Relaxed point defects in ZnSe (F-43m)

Each is one defect in a periodic cell, named by the atoms that it adds and removes. Nearby atoms may have rearranged, and its site needn't be the most stable one. Unless it was free, the lattice is the bulk crystal's, which may come from another functional.

One Se vacancy (Se26Zn27, charge +2), relaxed in r2SCAN+rVV10:
53
Lattice="-8.4607 0 8.4607 0 8.4607 8.4607 -8.4607 8.4607 0" pbc="T T T"
Zn -5.634 2.823 2.821
Zn -0.312 3.142 3.128
Zn -5.32 8.146 3.133
Se -4.226 4.225 4.23
Se -7.09 7.039 4.227
Se -9.869 9.822 4.229
Zn -11.282 5.649 5.635
Zn -5.648 5.641 5.633
Zn -11.277 11.27 5.633
Zn -8.443 8.477 5.686
Zn -5.65 11.271 5.689
Se -7.097 4.23 7.034
Se -9.874 7.047 7.039
Se -4.226 7.037 7.044
Se -12.683 9.827 7.041
Se -9.873 12.685 7.044
Se -7.044 9.865 7.067
Zn -5.321 3.146 8.134
Zn -0.321 8.146 8.133
Zn -8.449 5.696 8.46
Zn -11.231 8.478 8.467
Zn -5.636 8.453 8.453
Zn -8.466 11.284 8.45
Zn -2.874 11.273 8.464
Zn -11.279 14.102 8.465
Zn -5.658 14.053 8.47
Se -9.876 4.232 9.815
Se -12.686 7.039 9.823
Se -7.049 7.057 9.867
Se -9.852 9.863 9.87
Se -4.247 9.865 9.862
Se -12.68 12.69 9.912
Se -7.047 12.662 9.866
Se -9.87 15.5 9.908
Zn -11.281 5.64 11.267
Zn -5.646 5.695 11.266
Zn -8.462 8.455 11.279
Zn -2.869 8.478 11.26
Zn -11.228 11.272 11.264
Zn -8.443 14.052 11.257
Se -9.872 7.04 12.689
Se -12.681 9.912 12.694
Se -7.051 9.864 12.67
Se -15.46 12.693 12.697
Se -9.875 12.698 12.688
Se -12.684 15.509 12.691
Zn -5.652 8.477 14.047
Zn -8.452 11.274 14.038
Zn -11.281 8.464 14.096
Zn -16.913 14.102 14.097
Se -9.878 9.915 15.496
Se -12.688 12.696 15.503
Se -15.468 15.5 15.503

One Se vacancy (Se26Zn27, charge +1, atomic moments summing to 0.4 μB), relaxed in r2SCAN+rVV10:
53
Lattice="-8.4607 0 8.4607 0 8.4607 8.4607 -8.4607 8.4607 0" pbc="T T T"
Zn -2.838 0.024 2.816
Zn -5.636 2.822 2.817
Zn -5.439 8.286 3.011
Se -4.227 4.225 4.226
Se -7.071 7.047 4.226
Se -9.843 9.872 4.198
Zn -2.819 2.815 5.635
Zn -5.636 5.633 5.645
Zn -11.281 5.659 5.634
Zn -2.818 8.453 5.638
Zn -8.461 8.488 5.651
Zn -5.656 11.291 5.657
Se -4.23 7.045 7.049
Se -9.87 7.06 7.043
Se -9.87 12.686 7.044
Se -7.065 4.218 7.059
Se -12.718 9.872 7.071
Se -7.046 9.868 7.053
Zn -0.165 8.331 8.289
Zn -5.642 2.849 8.453
Zn -2.824 5.636 8.456
Zn -8.46 5.667 8.455
Zn -11.261 8.49 8.452
Zn -5.643 8.464 8.458
Zn -8.463 11.285 8.451
Zn -2.849 11.293 8.466
Zn -5.654 14.08 8.462
Se -9.857 4.217 9.848
Se -12.687 7.047 9.841
Se -7.048 7.049 9.865
Se -9.86 9.868 9.868
Se -4.235 9.868 9.864
Se -12.706 12.676 9.877
Se -7.049 12.677 9.866
Se -9.865 15.516 9.885
Zn -8.465 2.853 11.276
Zn -11.27 5.633 11.276
Zn -5.642 5.665 11.274
Zn -8.456 8.462 11.271
Zn -11.253 11.293 11.255
Zn -8.452 14.08 11.261
Se -9.868 7.047 12.684
Se -12.673 9.91 12.698
Se -7.052 9.868 12.677
Se -15.497 12.677 12.671
Se -9.874 12.699 12.686
Se -12.689 15.518 12.686
Zn -8.46 5.637 14.088
Zn -5.639 8.484 14.074
Zn -8.447 11.295 14.065
Se -9.882 9.913 15.491
Se -12.69 12.698 15.501
Se -15.491 15.515 15.508

One Se vacancy (Se26Zn27, charge -3, atomic moments summing to 0.5 μB), loosely relaxed in r2SCAN+rVV10:
53
Lattice="-8.4607 0 8.4607 0 8.4607 8.4607 -8.4607 8.4607 0" pbc="T T T"
Zn -5.631 2.824 2.815
Zn -8.494 5.699 2.814
Zn -11.184 8.476 2.815
Se -4.202 4.224 4.217
Se -9.769 9.926 4.151
Se -7.061 7.015 4.265
Zn -5.639 5.633 5.642
Zn -11.281 5.653 5.638
Zn -8.507 8.451 5.606
Zn -11.283 11.208 5.633
Zn -8.504 2.854 5.651
Zn -14.057 8.453 5.663
Se -7.058 4.232 7.037
Se -7.05 9.87 7.036
Se -9.896 12.684 7.05
Se -4.207 7.044 7.052
Se -9.902 7.061 7.087
Se -12.796 9.93 7.123
Zn -11.15 2.853 8.475
Zn -8.5 5.585 8.471
Zn -14.07 5.698 8.458
Zn -11.383 8.476 8.46
Zn -5.631 8.466 8.451
Zn -8.471 11.285 8.453
Zn -16.445 8.847 8.602
Zn -11.289 14.104 8.552
Zn -6.531 2.366 8.682
Se -12.809 12.605 9.764
Se -9.769 15.608 9.794
Se -7.049 7.046 9.867
Se -12.793 7.142 9.944
Se -9.9 9.875 9.87
Se -4.2 9.874 9.861
Se -7.051 12.695 9.867
Se -9.736 4.133 9.97
Zn -16.006 10.788 11.006
Zn -14.569 8.815 11.141
Zn -11.266 5.635 11.166
Zn -8.472 8.466 11.278
Zn -11.406 11.313 11.259
Zn -14.062 14.049 11.261
Se -9.909 12.689 12.646
Se -9.892 7.042 12.676
Se -12.724 9.832 12.684
Se -7.049 9.869 12.695
Se -15.501 12.684 12.682
Se -12.66 15.521 12.652
Zn -8.458 5.631 14.078
Zn -11.278 8.536 14.097
Zn -14.056 11.317 14.075
Se -9.826 9.832 15.513
Se -15.501 15.483 15.473
Se -12.65 12.687 15.551

One Zn vacancy (Se27Zn26, charge -2), relaxed in r2SCAN+rVV10:
53
Lattice="-8.4607 0 8.4607 0 8.4607 8.4607 -8.4607 8.4607 0" pbc="T T T"
Se -4.234 4.234 4.229
Se -7.058 7.049 4.209
Se -9.88 9.874 4.214
Zn -5.653 5.666 5.639
Zn -8.467 8.467 5.611
Zn -11.275 11.289 5.645
Se -7.046 4.221 7.042
Se -12.704 9.874 7.041
Se -9.875 12.708 7.049
Se -9.871 7.046 7.051
Se -4.22 7.044 7.053
Se -7.057 9.863 7.054
Zn -8.463 5.619 8.46
Zn -11.308 8.467 8.456
Zn -5.621 8.465 8.463
Zn -14.172 11.224 8.529
Zn -8.464 11.313 8.459
Zn -11.243 14.153 8.541
Se -15.621 9.78 9.762
Se -9.818 15.578 9.808
Se -9.881 4.223 9.878
Se -12.71 7.048 9.866
Se -7.054 7.044 9.872
Se -9.869 9.863 9.868
Se -4.223 9.875 9.877
Se -12.702 12.669 9.863
Se -7.054 12.711 9.87
Zn -14.172 8.552 11.209
Zn -16.85 11.229 11.209
Zn -8.551 14.156 11.234
Zn -11.242 16.854 11.232
Zn -11.281 5.668 11.276
Zn -8.461 8.466 11.308
Zn -11.296 11.285 11.295
Zn -5.656 11.289 11.27
Zn -14.097 14.086 11.285
Se -9.872 7.048 12.711
Se -12.692 9.845 12.694
Se -7.046 9.874 12.705
Se -15.52 12.672 12.682
Se -9.862 12.669 12.702
Se -12.693 15.502 12.692
Zn -14.091 11.286 14.088
Zn -11.289 14.086 14.095
Zn -16.844 14.153 14.143
Zn -14.15 16.851 14.145
Zn -11.217 8.55 14.177
Zn -8.541 11.218 14.175
Se -12.683 12.671 15.52
Se -9.758 9.764 15.631
Se -15.575 15.577 15.568
Zn -11.212 11.222 16.845
Zn -14.149 14.155 16.835

One Zn vacancy (Se27Zn26, charge -1, atomic moments summing to 0.7 μB), relaxed in r2SCAN+rVV10:
53
Lattice="-8.4607 0 8.4607 0 8.4607 8.4607 -8.4607 8.4607 0" pbc="T T T"
Se -4.235 4.231 4.228
Se -7.052 7.049 4.217
Se -9.869 9.88 4.219
Zn -2.822 2.832 5.64
Zn -5.653 5.661 5.641
Zn -8.464 8.465 5.619
Se -7.051 4.218 7.047
Se -9.872 7.046 7.05
Se -4.228 7.048 7.045
Se -7.053 9.868 7.048
Se -9.876 12.696 7.047
Se -12.703 9.879 7.055
Zn -8.464 5.625 8.46
Zn -11.301 8.465 8.459
Zn -5.629 8.465 8.459
Zn -14.183 11.235 8.537
Zn -8.465 11.3 8.459
Zn -11.263 14.141 8.501
Se -15.626 9.753 9.756
Se -9.848 15.539 9.836
Se -9.876 4.218 9.874
Se -7.052 7.045 9.872
Se -12.703 7.05 9.873
Se -9.875 9.867 9.873
Se -4.225 9.879 9.864
Se -12.702 12.675 9.867
Se -7.054 12.697 9.871
Zn -2.788 8.453 11.242
Zn -14.168 8.55 11.217
Zn -16.844 11.234 11.2
Zn -11.281 5.662 11.273
Zn -8.464 8.464 11.297
Zn -11.298 11.285 11.297
Zn -5.649 11.292 11.275
Zn -14.1 14.097 11.284
Zn -8.515 14.142 11.252
Se -9.878 7.049 12.699
Se -12.691 9.843 12.694
Se -7.058 9.878 12.7
Se -15.517 12.675 12.683
Se -9.866 12.673 12.703
Se -12.692 15.517 12.692
Zn -14.088 11.285 14.087
Zn -16.88 14.142 14.124
Zn -11.287 14.096 14.097
Zn -14.142 16.912 14.137
Zn -11.217 8.549 14.17
Zn -8.545 11.226 14.184
Se -12.682 12.675 15.518
Se -15.546 15.538 15.54
Se -9.75 9.74 15.636
Zn -11.201 11.229 16.841
Zn -14.131 14.141 16.875

One interstitial Se atom (Se28Zn27, charge -2), loosely relaxed in r2SCAN+rVV10:
55
Lattice="-8.4607 0 8.4607 0 8.4607 8.4607 -8.4607 8.4607 0" pbc="T T T"
Zn -2.827 2.826 0.063
Zn -5.698 5.689 0.097
Zn -2.809 0.089 2.813
Zn -0.064 2.823 2.828
Zn -8.39 5.691 2.791
Zn -5.68 8.406 2.816
Se -4.245 4.239 4.247
Se -7.071 7.064 4.263
Se -9.872 9.876 4.261
Zn -5.684 0.083 5.685
Zn -8.425 2.827 5.66
Zn -2.833 2.828 5.662
Zn -5.665 5.66 5.67
Zn -0.097 5.682 5.693
Zn -2.821 8.412 5.673
Zn -8.481 8.466 5.679
Se -9.904 7.026 7.046
Se -7.076 4.246 7.077
Se -4.257 7.065 7.077
Se -12.694 9.871 7.08
Se -7.054 9.871 7.062
Se -9.878 12.677 7.078
Zn -5.667 2.822 8.423
Zn -2.792 5.688 8.402
Zn -8.478 0.051 8.468
Zn -8.469 5.682 8.484
Zn -11.274 8.464 8.469
Zn -5.679 8.461 8.489
Zn -8.474 11.262 8.474
Se -12.672 12.71 9.581
Se -9.875 4.245 9.879
Se -7.027 7.016 9.927
Se -12.694 7.067 9.881
Se -15.519 9.886 9.893
Se -9.885 9.868 9.892
Se -4.256 9.874 9.876
Se -7.074 12.676 9.875
Se -9.871 15.54 9.877
Zn -11.289 5.66 11.285
Zn -8.464 8.459 11.277
Zn -11.313 11.344 11.31
Zn -5.661 11.289 11.291
Zn -14.041 14.066 11.373
Se -9.881 7.064 12.696
Se -12.708 9.564 12.697
Se -7.075 9.872 12.695
Se -15.822 12.71 12.744
Se -12.688 12.658 12.717
Se -9.572 12.722 12.669
Se -12.702 15.822 12.713
Zn -14.093 11.346 14.094
Zn -11.353 14.085 14.057
Se -9.897 9.892 15.513
Se -15.539 15.533 15.538
Se -12.741 12.72 15.833

One interstitial Se atom (Se28Zn27, charge -1, atomic moments summing to 0.7 μB), relaxed in r2SCAN+rVV10:
55
Lattice="-8.4607 0 8.4607 0 8.4607 8.4607 -8.4607 8.4607 0" pbc="T T T"
Zn -2.831 2.83 0.038
Zn -5.716 5.689 0.071
Zn -2.791 0.129 2.796
Zn -5.656 2.832 2.833
Zn -0.039 2.827 2.831
Zn -2.829 5.647 2.828
Zn -8.415 5.688 2.774
Zn -5.689 8.378 2.806
Se -4.245 4.236 4.247
Se -7.082 7.039 4.262
Se -9.86 9.894 4.266
Zn -5.64 11.239 5.642
Zn -5.695 0.126 5.695
Zn -8.457 2.833 5.655
Zn -2.835 2.833 5.657
Zn -5.661 5.646 5.664
Zn -0.065 5.679 5.705
Zn -2.811 8.385 5.683
Zn -8.487 8.459 5.664
Se -7.071 4.232 7.073
Se -9.892 7.03 7.06
Se -4.259 7.041 7.086
Se -7.07 9.847 7.076
Se -12.689 9.893 7.092
Se -9.876 12.682 7.071
Zn -2.778 5.682 8.42
Zn -8.479 0.056 8.47
Zn -5.662 2.827 8.455
Zn -8.466 5.656 8.483
Zn -11.288 8.46 8.465
Zn -5.664 8.456 8.495
Zn -8.474 11.278 8.475
Se -12.648 12.7 9.667
Se -9.878 4.234 9.881
Se -12.693 7.042 9.871
Se -7.039 7.022 9.915
Se -9.873 9.848 9.88
Se -15.514 9.881 9.9
Se -4.26 9.893 9.863
Se -7.069 12.681 9.88
Se -9.876 15.552 9.876
Zn -8.461 8.456 11.289
Zn -11.309 11.245 11.305
Zn -14.038 14.159 11.373
Se -9.659 12.712 12.642
Se -9.87 7.041 12.696
Se -12.708 9.577 12.699
Se -7.089 9.894 12.691
Se -12.685 12.713 12.727
Se -12.701 15.874 12.709
Se -15.739 12.693 12.765
Zn -11.36 14.185 14.063
Se -9.902 9.889 15.508
Se -15.536 15.551 15.533
Se -12.771 12.704 15.758

Zn in place of one Se atom (Se26Zn28, charge +4), relaxed in r2SCAN+rVV10:
54
Lattice="-8.4607 0 8.4607 0 8.4607 8.4607 -8.4607 8.4607 0" pbc="T T T"
Zn -0.29 3.253 3.103
Zn -8.7 8.22 3.062
Zn -5.196 8.17 3.118
Se -4.209 4.249 4.174
Se -7.017 7.036 4.238
Se -9.878 9.889 4.24
Zn -11.255 5.67 5.613
Zn -2.954 2.965 5.771
Zn -5.498 5.532 5.762
Zn -8.421 8.516 5.878
Se -7.084 4.235 7.031
Se -9.869 7.044 7.048
Se -4.204 7.119 7.025
Se -12.679 9.822 7.043
Se -9.819 12.708 7.031
Se -6.985 9.927 7.078
Zn -0.301 8.173 8.015
Zn -5.344 3.114 8.166
Zn -2.947 5.531 8.318
Zn -8.419 5.712 8.462
Zn -11.205 8.5 8.471
Zn -5.65 8.465 8.471
Zn -8.46 11.279 8.463
Se -9.871 4.26 9.786
Se -12.664 7.046 9.792
Se -4.254 9.928 9.804
Se -6.996 12.657 9.818
Se -9.876 15.497 9.84
Se -7.037 7.072 9.861
Se -9.829 9.874 9.862
Se -12.669 12.693 9.908
Zn -11.238 5.687 11.234
Zn -5.643 5.709 11.242
Zn -3.059 8.514 11.239
Zn -11.198 11.274 11.24
Zn -8.415 13.876 11.232
Zn -8.447 8.466 11.268
Zn -5.643 11.277 11.277
Se -9.852 7.058 12.673
Se -7.038 9.873 12.651
Se -12.657 9.956 12.69
Se -15.434 12.717 12.691
Se -9.866 12.693 12.689
Se -12.687 15.505 12.691
Zn -11.23 8.514 14.047
Zn -5.65 8.5 14.026
Zn -8.417 11.277 14.017
Zn -8.419 5.684 14.057
Zn -14.072 11.317 14.133
Se -9.869 9.957 15.473
Se -12.657 12.735 15.473
Se -15.436 15.508 15.481
Zn -11.315 11.319 16.884
Zn -14.084 14.072 16.898

Zn in place of one Se atom (Se26Zn28, charge -4), loosely relaxed in r2SCAN+rVV10:
54
Lattice="-8.4607 0 8.4607 0 8.4607 8.4607 -8.4607 8.4607 0" pbc="T T T"
Zn -7.865 8.17 0.597
Zn -5.61 2.832 2.847
Zn -8.468 5.64 2.931
Zn -11.233 8.416 2.859
Zn -8.156 10.896 2.909
Se -7.043 7.167 4.118
Se -4.25 4.315 4.213
Se -9.919 9.822 4.337
Zn -2.857 2.88 5.598
Zn -5.785 5.76 5.583
Zn -8.452 8.368 5.642
Zn -11.236 5.568 5.682
Zn -14.062 8.416 5.692
Zn -8.401 2.788 5.822
Se -4.225 7.112 6.979
Se -12.576 9.821 6.997
Se -9.881 12.712 7.036
Se -6.887 4.217 7.081
Se -9.801 6.939 7.114
Se -7.051 9.866 7.057
Zn -2.864 5.703 8.418
Zn -11.102 2.792 8.514
Zn -8.401 5.46 8.523
Zn -13.983 5.639 8.452
Zn -11.271 8.368 8.465
Zn -5.609 8.45 8.456
Zn -8.461 11.304 8.46
Zn -13.994 10.901 8.766
Zn -7.858 2.073 9.044
Se -12.627 12.715 9.85
Se -7.023 7.025 9.894
Se -12.788 7.162 9.875
Se -4.195 9.844 9.905
Se -9.858 9.862 9.871
Se -7.035 12.691 9.884
Se -9.908 15.411 9.914
Se -9.85 4.222 10.032
Zn -14.799 9.373 10.578
Zn -11.335 5.76 11.148
Zn -8.459 8.448 11.314
Zn -11.338 11.262 11.332
Zn -14.086 14.021 11.293
Se -12.903 9.817 12.469
Se -9.936 7.114 12.7
Se -7.011 9.845 12.726
Se -15.533 12.71 12.743
Se -12.662 15.435 12.722
Se -9.823 12.578 12.76
Zn -11.341 8.801 14.042
Zn -14.048 11.261 14.033
Zn -8.494 5.699 14.052
Se -12.623 12.579 15.55
Se -15.465 15.407 15.474
Se -9.746 9.757 15.637

Zn in place of one Se atom (Se26Zn28, charge +3, atomic moments summing to 0.5 μB), relaxed in r2SCAN+rVV10:
54
Lattice="-8.4607 0 8.4607 0 8.4607 8.4607 -8.4607 8.4607 0" pbc="T T T"
Zn -8.187 8.782 2.541
Zn -0.178 3.028 2.992
Zn -5.317 8.229 3.057
Se -4.221 4.242 4.191
Se -7.111 7.073 4.211
Se -9.895 9.814 4.255
Zn -11.288 5.647 5.644
Zn -2.874 2.911 5.691
Zn -5.552 5.63 5.664
Zn -5.641 11.289 5.682
Zn -8.475 8.471 5.796
Se -7.073 4.27 7.005
Se -4.209 7.104 7.03
Se -12.674 9.834 7.035
Se -9.835 12.7 7.044
Se -9.894 7.024 7.074
Se -7.035 9.88 7.068
Zn -5.33 3.145 8.148
Zn -0.227 8.246 8.16
Zn -2.852 5.626 8.373
Zn -8.437 5.686 8.474
Zn -11.237 8.485 8.486
Zn -5.649 8.467 8.468
Zn -8.462 11.275 8.467
Zn -2.865 11.29 8.457
Zn -5.649 14.061 8.464
Se -9.858 4.214 9.817
Se -12.674 7.023 9.827
Se -7.043 7.061 9.865
Se -9.848 9.868 9.871
Se -4.247 9.881 9.854
Se -12.649 12.725 9.897
Se -7.042 12.668 9.862
Se -9.859 15.529 9.932
Zn -11.237 5.647 11.263
Zn -5.661 5.684 11.259
Zn -8.451 8.464 11.27
Zn -2.981 8.469 11.295
Zn -11.229 11.274 11.252
Zn -5.647 11.275 11.278
Zn -8.462 13.96 11.278
Se -9.852 7.048 12.674
Se -12.67 9.928 12.7
Se -7.049 9.869 12.668
Se -15.466 12.672 12.681
Se -9.89 12.679 12.711
Se -12.719 15.485 12.717
Zn -8.43 11.277 14.047
Zn -8.447 5.648 14.06
Zn -11.236 8.481 14.063
Zn -5.671 8.485 14.058
Se -9.872 9.933 15.494
Se -12.688 12.699 15.506
Se -15.473 15.489 15.501

Zn in place of one Se atom (Se26Zn28, charge -3, atomic moments summing to 0.6 μB), loosely relaxed in r2SCAN+rVV10:
54
Lattice="-8.4607 0 8.4607 0 8.4607 8.4607 -8.4607 8.4607 0" pbc="T T T"
Zn -7.905 8.077 0.539
Zn -5.612 2.818 2.843
Zn -8.466 5.619 2.927
Zn -11.188 8.457 2.851
Se -7.042 7.139 4.129
Se -4.233 4.271 4.22
Se -9.822 9.892 4.266
Zn -2.853 2.821 5.62
Zn -5.745 5.732 5.566
Zn -8.439 8.395 5.628
Zn -11.233 5.599 5.685
Zn -14.066 8.455 5.734
Zn -8.429 2.777 5.794
Se -4.236 7.084 6.985
Se -9.88 12.677 7.044
Se -6.929 4.231 7.068
Se -9.815 6.997 7.106
Se -12.658 9.885 7.115
Se -7.034 9.864 7.054
Zn -2.865 5.67 8.402
Zn -11.119 2.773 8.482
Zn -8.411 5.528 8.502
Zn -13.978 5.615 8.458
Zn -11.285 8.389 8.492
Zn -5.604 8.452 8.459
Zn -8.448 11.286 8.471
Zn -14.127 11.135 8.833
Zn -7.951 1.97 8.957
Se -7.018 7.039 9.9
Se -12.777 7.129 9.89
Se -4.183 9.845 9.899
Se -9.86 9.864 9.89
Se -12.626 12.732 9.915
Se -7.03 12.683 9.887
Se -9.917 15.381 9.912
Se -9.813 4.197 9.989
Zn -14.838 9.222 10.601
Zn -11.328 5.707 11.168
Zn -8.455 8.452 11.319
Zn -16.488 11.097 11.29
Zn -14.048 14.119 11.332
Zn -11.328 11.235 11.367
Se -12.908 9.786 12.476
Se -9.928 7.077 12.679
Se -7.013 9.844 12.737
Se -9.838 12.595 12.766
Se -15.463 12.751 12.768
Se -12.626 15.521 12.752
Zn -11.373 8.701 13.999
Zn -8.52 5.675 14.066
Zn -14.018 11.241 14.052
Se -12.608 12.592 15.541
Se -15.456 15.372 15.467
Se -9.811 9.731 15.558

Se in place of one Zn atom (Se65Zn63, charge +2), relaxed in r2SCAN+rVV10:
128
Lattice="-11.281 0 11.281 0 11.281 11.281 -11.281 11.281 0" pbc="T T T"
Zn -5.637 5.632 0.014
Zn -8.402 8.398 0.038
Zn -2.899 2.885 0.098
Zn -5.67 2.852 2.837
Zn -8.455 5.643 2.826
Zn -2.84 5.668 2.836
Zn -5.63 8.45 2.827
Zn -2.912 0.06 2.912
Zn -0.088 2.888 2.903
Zn -11.246 8.398 2.88
Zn -8.405 11.195 2.877
Se -4.234 4.239 4.231
Se -7.053 7.055 4.228
Se -9.886 9.867 4.247
Se -12.704 12.69 4.262
Zn -5.641 0.021 5.64
Zn -8.443 2.852 5.611
Zn -11.267 5.632 5.644
Zn -0.015 5.635 5.639
Zn -5.642 5.653 5.639
Zn -2.833 8.448 5.621
Zn -5.639 11.256 5.642
Zn -2.84 2.852 5.666
Zn -8.454 8.45 5.652
Zn -14.101 8.456 5.667
Zn -11.285 11.281 5.68
Zn -8.466 14.087 5.66
Se -7.05 4.239 7.046
Se -4.231 7.056 7.049
Se -9.878 7.052 7.052
Se -12.696 9.866 7.06
Se -7.059 9.87 7.055
Se -15.509 12.693 7.053
Se -9.873 12.689 7.061
Se -12.69 15.514 7.06
Zn -8.369 0.061 8.369
Zn -11.182 2.886 8.382
Zn -5.615 2.852 8.441
Zn -8.444 5.668 8.441
Zn -5.66 8.448 8.448
Zn -0.045 8.393 8.395
Zn -2.88 11.183 8.401
Zn -14.092 5.645 8.47
Zn -2.83 5.642 8.45
Zn -16.896 8.456 8.462
Zn -11.278 8.467 8.466
Zn -14.097 11.29 8.465
Zn -8.471 11.275 8.468
Zn -11.289 14.097 8.468
Zn -5.657 14.085 8.469
Zn -8.461 16.89 8.461
Se -9.868 4.253 9.872
Se -12.694 7.053 9.868
Se -7.053 7.05 9.876
Se -15.503 9.866 9.866
Se -9.874 9.868 9.873
Se -4.253 9.865 9.882
Se -18.3 12.69 9.858
Se -12.69 12.687 9.872
Se -7.063 12.689 9.872
Se -15.502 15.514 9.873
Se -9.873 15.502 9.871
Se -12.687 18.324 9.875
Zn -8.377 2.889 11.192
Zn -2.887 8.393 11.237
Se -11.279 0.014 11.282
Zn -5.642 5.635 11.266
Zn -11.281 5.682 11.281
Zn -14.096 8.467 11.284
Zn -8.467 8.467 11.276
Zn -16.882 11.281 11.277
Zn -11.282 11.281 11.28
Zn -5.683 11.281 11.283
Zn -14.094 14.098 11.273
Zn -8.471 14.097 11.286
Zn -11.282 16.893 11.281
Se -12.69 4.252 12.693
Se -15.51 7.052 12.684
Se -9.868 7.053 12.694
Se -18.315 9.868 12.677
Se -12.689 9.868 12.688
Se -7.06 9.864 12.696
Se -15.501 12.689 12.689
Se -9.873 12.686 12.689
Se -4.265 12.687 12.704
Se -21.099 12.773 12.743
Se -18.326 15.503 12.703
Se -12.691 15.502 12.689
Se -7.062 15.514 12.687
Se -15.525 18.31 12.712
Se -9.879 18.327 12.685
Se -12.827 21.064 12.815
Zn -8.468 5.648 14.094
Zn -11.286 8.467 14.094
Zn -5.665 8.457 14.101
Zn -14.094 11.275 14.091
Zn -8.466 11.288 14.096
Zn -16.902 14.087 14.097
Zn -11.275 14.097 14.09
Zn -14.101 16.89 14.102
Se -12.685 7.05 15.508
Se -15.507 9.87 15.503
Se -9.866 9.865 15.502
Se -18.333 12.686 15.51
Se -12.69 12.689 15.499
Se -7.054 12.691 15.508
Se -21.14 15.503 15.517
Se -15.513 15.493 15.518
Se -9.875 15.514 15.5
Se -18.333 18.311 15.51
Se -12.71 18.31 15.526
Se -15.532 21.124 15.533
Zn -8.461 8.457 16.897
Zn -11.279 11.281 16.878
Zn -14.093 14.085 16.905
Zn -16.921 16.91 16.922
Se -12.68 9.865 18.308
Se -15.504 12.685 18.339
Se -9.857 12.688 18.297
Se -18.325 15.493 18.33
Se -12.698 15.496 18.334
Se -21.131 18.31 18.318
Se -15.507 18.309 18.337
Se -18.31 21.124 18.311
Se -21.027 21.065 21.016
Se -12.726 12.749 21.116
Se -15.509 15.496 21.145
Se -18.318 18.31 21.133

One interstitial Zn atom (Se64Zn65, charge +2), relaxed in r2SCAN+rVV10:
129
Lattice="-11.281 0 11.281 0 11.281 11.281 -11.281 11.281 0" pbc="T T T"
Zn -2.821 2.822 0.011
Zn -0.118 0.122 0.118
Zn -5.528 5.529 0.114
Zn -8.462 8.466 0.159
Zn -2.821 0.011 2.82
Zn -5.63 2.822 2.82
Zn -0.011 2.822 2.82
Zn -2.821 5.63 2.82
Zn -8.457 5.643 2.851
Zn -11.28 8.467 2.851
Zn -5.64 8.46 2.851
Zn -8.463 11.283 2.851
Se -4.234 4.233 4.235
Se -7.051 7.052 4.238
Se -9.869 9.87 4.238
Se -12.688 12.686 4.234
Zn -5.523 0.123 5.522
Zn -0.117 5.527 5.525
Zn -2.821 2.821 5.63
Zn -8.458 2.855 5.641
Zn -11.278 5.649 5.644
Zn -5.642 5.646 5.642
Zn -14.072 8.467 5.642
Zn -2.851 8.461 5.64
Zn -11.279 11.282 5.643
Zn -5.646 11.281 5.645
Zn -8.464 14.074 5.641
Zn -8.46 8.463 5.652
Se -7.051 4.239 7.052
Se -9.871 7.051 7.051
Se -4.236 7.052 7.051
Se -12.684 9.87 7.053
Se -7.05 9.872 7.051
Se -15.503 12.699 7.074
Se -9.869 12.684 7.052
Se -12.7 15.502 7.072
Zn -8.459 0.163 8.459
Zn -11.281 2.855 8.464
Zn -5.641 2.855 8.458
Zn -14.072 5.642 8.465
Zn -2.85 5.643 8.457
Zn -8.461 5.656 8.461
Zn -16.764 8.464 8.461
Zn -11.27 8.463 8.461
Zn -5.652 8.463 8.46
Zn -0.16 8.467 8.462
Zn -14.071 11.282 8.459
Zn -8.461 11.273 8.461
Zn -2.851 11.283 8.462
Zn -11.281 14.074 8.458
Zn -5.641 14.075 8.464
Zn -8.462 16.768 8.46
Se -9.87 4.239 9.87
Se -12.684 7.052 9.87
Se -7.05 7.051 9.872
Se -15.489 9.892 9.895
Se -9.871 9.872 9.872
Se -4.238 9.871 9.869
Se -18.31 12.716 9.893
Se -12.692 12.693 9.875
Se -7.052 12.685 9.87
Se -15.51 15.512 9.876
Se -9.891 15.49 9.892
Se -12.713 18.311 9.891
Zn -8.464 2.855 11.281
Zn -11.28 5.646 11.279
Zn -5.644 5.649 11.278
Zn -14.071 8.46 11.282
Zn -8.461 8.463 11.27
Zn -2.851 8.467 11.28
Zn -16.906 11.301 11.296
Zn -11.277 11.281 11.276
Zn -5.643 11.282 11.278
Zn -14.101 14.106 11.281
Zn -8.458 14.074 11.281
Zn -11.295 16.911 11.295
Se -12.686 4.233 12.687
Se -15.503 7.071 12.7
Se -9.87 7.053 12.684
Se -18.308 9.892 12.715
Se -12.692 9.878 12.692
Se -7.052 9.871 12.684
Se -21.129 12.699 12.7
Se -15.505 12.7 12.697
Se -9.876 12.693 12.691
Se -4.233 12.686 12.688
Se -18.327 15.512 12.692
Se -12.696 15.509 12.697
Se -7.071 15.502 12.7
Se -15.51 18.33 12.692
Se -9.89 18.311 12.714
Se -12.698 21.131 12.699
Zn -8.465 5.643 14.071
Zn -11.282 8.461 14.07
Zn -5.642 8.467 14.071
Zn -14.102 11.286 14.101
Zn -8.459 11.283 14.07
Zn -16.922 14.106 14.102
Zn -11.281 14.106 14.1
Zn -14.101 16.927 14.101
Se -12.7 7.071 15.503
Se -15.511 9.878 15.511
Se -9.894 9.893 15.488
Se -18.327 12.693 15.511
Se -12.697 12.7 15.505
Se -7.074 12.699 15.503
Se -21.131 15.503 15.504
Se -15.506 15.509 15.506
Se -9.876 15.513 15.511
Se -18.313 18.311 15.489
Se -12.692 18.33 15.511
Se -15.505 21.131 15.505
Zn -8.462 8.464 16.763
Zn -11.296 11.302 16.905
Zn -14.102 14.106 16.921
Zn -16.908 16.911 16.907
Se -12.714 9.894 18.308
Se -15.511 12.693 18.327
Se -9.892 12.717 18.31
Se -18.311 15.49 18.312
Se -12.691 15.512 18.327
Se -21.167 18.318 18.318
Se -15.49 18.31 18.313
Se -18.323 21.161 18.323
Zn -19.743 19.738 19.743
Se -12.699 12.699 21.13
Se -15.503 15.503 21.132
Se -18.317 18.317 21.168
Se -21.161 21.163 21.162
